Relaxed structures from a DFT study of these cases:
- Co on Si's site in RuSi (Pm-3m)
- Co on Ru's site in RuSi (Pm-3m)

They can include metastable forms and reference structures, such as a clean host or a free molecule. Learned potentials proposed many of the starting structures, and made any amorphous part.

A periodic cell (CoRu108Si107, net moment 2.7 μB), relaxed in r2SCAN:
216
Lattice="8.7415 8.7415 8.7415 -8.7415 8.7415 -8.7415 -8.7415 -8.7415 8.7415" pbc="T T T"
Si -7.285 7.351 -7.285
Ru -5.797 8.71 -5.797
Si -10.196 4.373 -4.373
Si -4.373 4.373 -4.373
Si -7.285 7.282 -4.368
Si -4.372 7.286 -4.372
Si -4.368 10.198 -4.368
Ru -8.741 2.913 -2.914
Ru -5.828 2.913 -2.914
Ru -8.741 5.825 -2.911
Ru -5.828 5.825 -2.911
Ru -2.914 5.828 -2.914
Ru -5.828 8.742 -2.905
Ru -2.911 8.742 -2.911
Ru -2.911 11.655 -2.911
Si -10.199 1.457 -1.455
Si -7.285 1.457 -1.457
Si -4.371 1.457 -1.455
Si -10.201 4.368 -1.454
Si -7.285 4.37 -1.456
Si -4.368 4.368 -1.454
Si -1.456 4.37 -1.456
Si -7.285 7.287 -1.457
Si -4.373 7.287 -1.459
Si -1.454 7.282 -1.454
Si -4.373 10.198 -1.457
Si -1.456 10.198 -1.456
Si -1.454 13.115 -1.454
Ru -11.646 0.001 0.001
Ru -8.738 0 0
Ru -5.831 0 0
Ru -2.923 0.001 0.001
Ru -11.646 2.913 0.001
Ru -8.738 2.914 0
Ru -5.831 2.914 0
Ru -2.923 2.913 0.001
Ru -0.031 2.945 -0.031
Ru -8.741 5.828 0.001
Ru -5.828 5.828 0.001
Ru -2.916 5.83 0
Ru 0.001 5.837 0.001
Ru -5.828 8.742 0.004
Ru -2.914 8.742 0.001
Ru 0 8.745 0
Ru -2.914 11.655 0.001
Ru 0 11.652 0
Ru 0.001 14.56 0.001
Si -10.199 -1.455 1.457
Si -7.285 -1.457 1.457
Si -4.371 -1.455 1.457
Si -13.178 1.457 1.457
Si -10.206 1.457 1.457
Si -7.285 1.457 1.457
Si -4.363 1.457 1.457
Si -1.391 1.457 1.457
Co 1.457 1.457 1.457
Si 1.457 4.305 1.457
Si -10.199 4.369 1.457
Si -7.285 4.371 1.457
Si -4.371 4.369 1.457
Si -1.459 4.373 1.457
Si -7.285 7.285 1.457
Si -4.372 7.286 1.457
Si -1.455 7.284 1.457
Si 1.457 7.277 1.457
Si -4.371 10.198 1.457
Si -1.457 10.198 1.457
Si 1.457 10.198 1.457
Si -1.455 13.112 1.457
Si 1.457 13.12 1.457
Ru -8.741 -2.914 2.913
Ru -5.828 -2.914 2.913
Ru -11.646 0.001 2.913
Ru -8.738 0 2.914
Ru -5.831 0 2.914
Ru -2.923 0.001 2.913
Ru -0.031 -0.031 2.945
Ru -11.646 2.913 2.913
Ru -8.738 2.914 2.914
Ru -5.831 2.914 2.914
Ru -2.923 2.913 2.913
Ru -0.031 2.945 2.945
Ru 2.945 2.945 2.945
Ru -8.741 5.828 2.913
Ru -5.828 5.828 2.913
Ru -2.916 5.83 2.914
Ru 0.001 5.837 2.913
Ru 2.913 5.837 2.913
Ru -5.828 8.742 2.91
Ru -2.914 8.742 2.913
Ru 0 8.745 2.914
Ru 2.914 8.745 2.914
Ru -2.914 11.655 2.913
Ru 0 11.652 2.914
Ru 2.914 11.652 2.914
Ru 0.001 14.56 2.913
Ru 2.913 14.56 2.913
Si 1.457 1.457 4.305
Si -10.196 -4.373 4.373
Si -4.373 -4.373 4.373
Si -10.201 -1.454 4.368
Si -7.285 -1.456 4.37
Si -4.368 -1.454 4.368
Si -1.456 -1.456 4.37
Si -10.199 1.457 4.369
Si -7.285 1.457 4.371
Si -4.371 1.457 4.369
Si -1.459 1.457 4.373
Si -10.201 4.368 4.368
Si -7.285 4.37 4.37
Si -4.368 4.368 4.368
Si -1.456 4.37 4.37
Si 1.457 4.373 4.373
Si 4.37 4.37 4.37
Si -7.285 7.287 4.371
Si -4.373 7.287 4.373
Si -1.454 7.282 4.368
Si 1.457 7.284 4.369
Si 4.368 7.282 4.368
Si -4.373 10.198 4.371
Si -1.456 10.198 4.37
Si 1.457 10.198 4.371
Si 4.37 10.198 4.37
Si 1.457 13.112 4.369
Ru -8.741 -2.911 5.825
Ru -5.828 -2.911 5.825
Ru -2.914 -2.914 5.828
Ru -8.741 0.001 5.828
Ru -5.828 0.001 5.828
Ru -2.916 0 5.83
Ru 0.001 0.001 5.837
Ru -8.741 2.913 5.828
Ru -5.828 2.913 5.828
Ru -2.916 2.914 5.83
Ru 0.001 2.913 5.837
Ru 2.913 2.913 5.837
Ru -8.741 5.825 5.825
Ru -5.828 5.825 5.825
Ru -2.914 5.828 5.828
Ru 0 5.83 5.83
Ru 2.914 5.83 5.83
Ru 5.828 5.828 5.828
Ru -5.828 8.742 5.818
Ru -2.911 8.742 5.825
Ru 0.001 8.742 5.828
Ru 2.913 8.742 5.828
Ru 5.825 8.742 5.825
Ru -2.911 11.655 5.825
Ru 5.825 11.655 5.825
Si -7.285 -4.368 7.282
Si -4.372 -4.372 7.286
Si -7.285 -1.457 7.287
Si -4.373 -1.459 7.287
Si -1.454 -1.454 7.282
Si -7.285 1.457 7.285
Si -4.372 1.457 7.286
Si -1.455 1.457 7.284
Si 1.457 1.457 7.277
Si -7.285 4.371 7.287
Si -4.373 4.373 7.287
Si -1.454 4.368 7.282
Si 1.457 4.369 7.284
Si 4.368 4.368 7.282
Si -7.285 7.282 7.282
Si -4.372 7.286 7.286
Si -1.459 7.287 7.287
Si 1.457 7.286 7.286
Si 4.373 7.287 7.287
Si 7.286 7.286 7.286
Si -4.368 10.198 7.282
Si 7.282 10.198 7.282
Si -7.285 -7.285 7.351
Ru -5.797 -5.797 8.71
Ru -5.828 -2.905 8.742
Ru -2.911 -2.911 8.742
Ru -5.828 0.004 8.742
Ru -2.914 0.001 8.742
Ru 0 0 8.745
Ru -5.828 2.91 8.742
Ru -2.914 2.913 8.742
Ru 0 2.914 8.745
Ru 2.914 2.914 8.745
Ru -5.828 5.818 8.742
Ru -2.911 5.825 8.742
Ru 0.001 5.828 8.742
Ru 2.913 5.828 8.742
Ru 5.825 5.825 8.742
Ru -5.797 8.71 8.71
Ru 8.71 8.71 8.71
Si -4.368 -4.368 10.198
Si -4.373 -1.457 10.198
Si -1.456 -1.456 10.198
Si -4.371 1.457 10.198
Si -1.457 1.457 10.198
Si 1.457 1.457 10.198
Si -4.373 4.371 10.198
Si -1.456 4.37 10.198
Si 1.457 4.371 10.198
Si 4.37 4.37 10.198
Si -4.368 7.282 10.198
Si 7.282 7.282 10.198
Ru -2.911 -2.911 11.655
Ru -2.914 0.001 11.655
Ru 0 0 11.652
Ru -2.914 2.913 11.655
Ru 0 2.914 11.652
Ru 2.914 2.914 11.652
Ru -2.911 5.825 11.655
Ru 5.825 5.825 11.655
Si -1.454 -1.454 13.115
Si -1.455 1.457 13.112
Si 1.457 1.457 13.12
Si 1.457 4.369 13.112
Ru 0.001 0.001 14.56
Ru 0.001 2.913 14.56
Ru 2.913 2.913 14.56

A periodic cell (CoRu107Si108, net moment 1.5 μB), relaxed in r2SCAN:
216
Lattice="8.7415 8.7415 8.7415 -8.7415 8.7415 -8.7415 -8.7415 -8.7415 8.7415" pbc="T T T"
Si -7.316 7.316 -7.316
Ru -8.741 5.832 -5.832
Ru -5.829 5.829 -5.829
Ru -5.832 8.741 -5.832
Si -10.197 4.374 -4.374
Si -7.286 4.374 -4.374
Si -4.371 4.371 -4.371
Si -7.283 7.283 -4.374
Si -4.374 7.286 -4.374
Si -4.374 10.197 -4.374
Ru -11.655 2.914 -2.914
Ru -8.741 2.914 -2.914
Ru -5.828 2.914 -2.914
Ru -2.912 2.912 -2.912
Ru -8.741 5.827 -2.915
Ru -5.828 5.828 -2.913
Ru -2.914 5.828 -2.914
Ru -5.827 8.741 -2.915
Ru -2.914 8.741 -2.914
Ru -2.914 11.655 -2.914
Si -13.115 1.459 -1.459
Si -10.199 1.457 -1.457
Si -7.284 1.457 -1.457
Si -4.368 1.459 -1.459
Si -10.199 4.371 -1.457
Si -7.284 4.371 -1.457
Si -4.368 4.368 -1.456
Si -1.459 4.368 -1.459
Si -7.285 7.285 -1.458
Si -4.371 7.284 -1.457
Si -1.457 7.284 -1.457
Si -4.371 10.199 -1.457
Si -1.457 10.199 -1.457
Si -1.459 13.115 -1.459
Si -1.426 1.426 -1.426
Ru -14.573 0 0
Ru -11.655 0 0
Ru -8.741 0 0
Ru -5.828 0 0
Ru -2.91 0 0
Co 0 0 0
Ru -11.657 2.914 0
Ru -8.741 2.914 0
Ru -5.826 2.914 0
Ru -2.91 2.91 0
Ru 0 2.91 0
Ru -8.741 5.828 0
Ru -5.828 5.828 0
Ru -2.914 5.826 0
Ru 0 5.828 0
Ru -5.828 8.741 0
Ru -2.914 8.741 0
Ru 0 8.741 0
Ru -2.914 11.657 0
Ru 0 11.655 0
Ru 0 14.573 0
Si -1.426 -1.426 1.426
Si -1.426 1.426 1.426
Si 1.426 1.426 1.426
Si -13.115 -1.459 1.459
Si -10.199 -1.457 1.457
Si -7.284 -1.457 1.457
Si -4.368 -1.459 1.459
Si -13.115 1.459 1.459
Si -10.199 1.457 1.457
Si -7.284 1.457 1.457
Si -4.368 1.459 1.459
Si -10.199 4.371 1.457
Si -7.284 4.371 1.457
Si -4.368 4.368 1.456
Si -1.459 4.368 1.459
Si 1.459 4.368 1.459
Si -7.285 7.285 1.458
Si -4.371 7.284 1.457
Si -1.457 7.284 1.457
Si 1.457 7.284 1.457
Si -4.371 10.199 1.457
Si -1.457 10.199 1.457
Si 1.457 10.199 1.457
Si -1.459 13.115 1.459
Si 1.459 13.115 1.459
Ru -11.655 -2.914 2.914
Ru -8.741 -2.914 2.914
Ru -5.828 -2.914 2.914
Ru -2.912 -2.912 2.912
Ru -11.657 0 2.914
Ru -8.741 0 2.914
Ru -5.826 0 2.914
Ru -2.91 0 2.91
Ru 0 0 2.91
Ru -11.655 2.914 2.914
Ru -8.741 2.914 2.914
Ru -5.828 2.914 2.914
Ru -2.912 2.912 2.912
Ru 0 2.91 2.91
Ru 2.912 2.912 2.912
Ru -8.741 5.827 2.915
Ru -5.828 5.828 2.913
Ru -2.914 5.828 2.914
Ru 0 5.826 2.914
Ru 2.914 5.828 2.914
Ru -5.827 8.741 2.915
Ru -2.914 8.741 2.914
Ru 0 8.741 2.914
Ru 2.914 8.741 2.914
Ru -2.914 11.655 2.914
Ru 0 11.657 2.914
Ru 2.914 11.655 2.914
Si -10.197 -4.374 4.374
Si -7.286 -4.374 4.374
Si -4.371 -4.371 4.371
Si -10.199 -1.457 4.371
Si -7.284 -1.457 4.371
Si -4.368 -1.456 4.368
Si -1.459 -1.459 4.368
Si -10.199 1.457 4.371
Si -7.284 1.457 4.371
Si -4.368 1.456 4.368
Si -1.459 1.459 4.368
Si 1.459 1.459 4.368
Si -10.197 4.374 4.374
Si -7.286 4.374 4.374
Si -4.371 4.371 4.371
Si -1.456 4.368 4.368
Si 1.456 4.368 4.368
Si 4.371 4.371 4.371
Si -7.283 7.283 4.374
Si -4.374 7.286 4.374
Si -1.457 7.284 4.371
Si 1.457 7.284 4.371
Si 4.374 7.286 4.374
Si -4.374 10.197 4.374
Si -1.457 10.199 4.371
Si 1.457 10.199 4.371
Si 4.374 10.197 4.374
Ru -8.741 -5.832 5.832
Ru -5.829 -5.829 5.829
Ru -8.741 -2.915 5.827
Ru -5.828 -2.913 5.828
Ru -2.914 -2.914 5.828
Ru -8.741 0 5.828
Ru -5.828 0 5.828
Ru -2.914 0 5.826
Ru 0 0 5.828
Ru -8.741 2.915 5.827
Ru -5.828 2.913 5.828
Ru -2.914 2.914 5.828
Ru 0 2.914 5.826
Ru 2.914 2.914 5.828
Ru -8.741 5.832 5.832
Ru -5.829 5.829 5.829
Ru -2.913 5.828 5.828
Ru 0 5.828 5.828
Ru 2.913 5.828 5.828
Ru 5.829 5.829 5.829
Ru -5.832 8.741 5.832
Ru -2.915 8.741 5.827
Ru 0 8.741 5.828
Ru 2.915 8.741 5.827
Ru 5.832 8.741 5.832
Si -7.316 -7.316 7.316
Si -7.283 -4.374 7.283
Si -4.374 -4.374 7.286
Si -7.285 -1.458 7.285
Si -4.371 -1.457 7.284
Si -1.457 -1.457 7.284
Si -7.285 1.458 7.285
Si -4.371 1.457 7.284
Si -1.457 1.457 7.284
Si 1.457 1.457 7.284
Si -7.283 4.374 7.283
Si -4.374 4.374 7.286
Si -1.457 4.371 7.284
Si 1.457 4.371 7.284
Si 4.374 4.374 7.286
Si -7.316 7.316 7.316
Si -4.374 7.283 7.283
Si -1.458 7.285 7.285
Si 1.458 7.285 7.285
Si 4.374 7.283 7.283
Si 7.316 7.316 7.316
Ru -5.832 -5.832 8.741
Ru -5.827 -2.915 8.741
Ru -2.914 -2.914 8.741
Ru -5.828 0 8.741
Ru -2.914 0 8.741
Ru 0 0 8.741
Ru -5.827 2.915 8.741
Ru -2.914 2.914 8.741
Ru 0 2.914 8.741
Ru 2.914 2.914 8.741
Ru -5.832 5.832 8.741
Ru -2.915 5.827 8.741
Ru 0 5.828 8.741
Ru 2.915 5.827 8.741
Ru 5.832 5.832 8.741
Si -4.374 -4.374 10.197
Si -4.371 -1.457 10.199
Si -1.457 -1.457 10.199
Si -4.371 1.457 10.199
Si -1.457 1.457 10.199
Si 1.457 1.457 10.199
Si -4.374 4.374 10.197
Si -1.457 4.371 10.199
Si 1.457 4.371 10.199
Si 4.374 4.374 10.197
Ru -2.914 -2.914 11.655
Ru -2.914 0 11.657
Ru 0 0 11.655
Ru -2.914 2.914 11.655
Ru 0 2.914 11.657
Ru 2.914 2.914 11.655
Si -1.459 -1.459 13.115
Si -1.459 1.459 13.115
Si 1.459 1.459 13.115
Ru 0 0 14.573
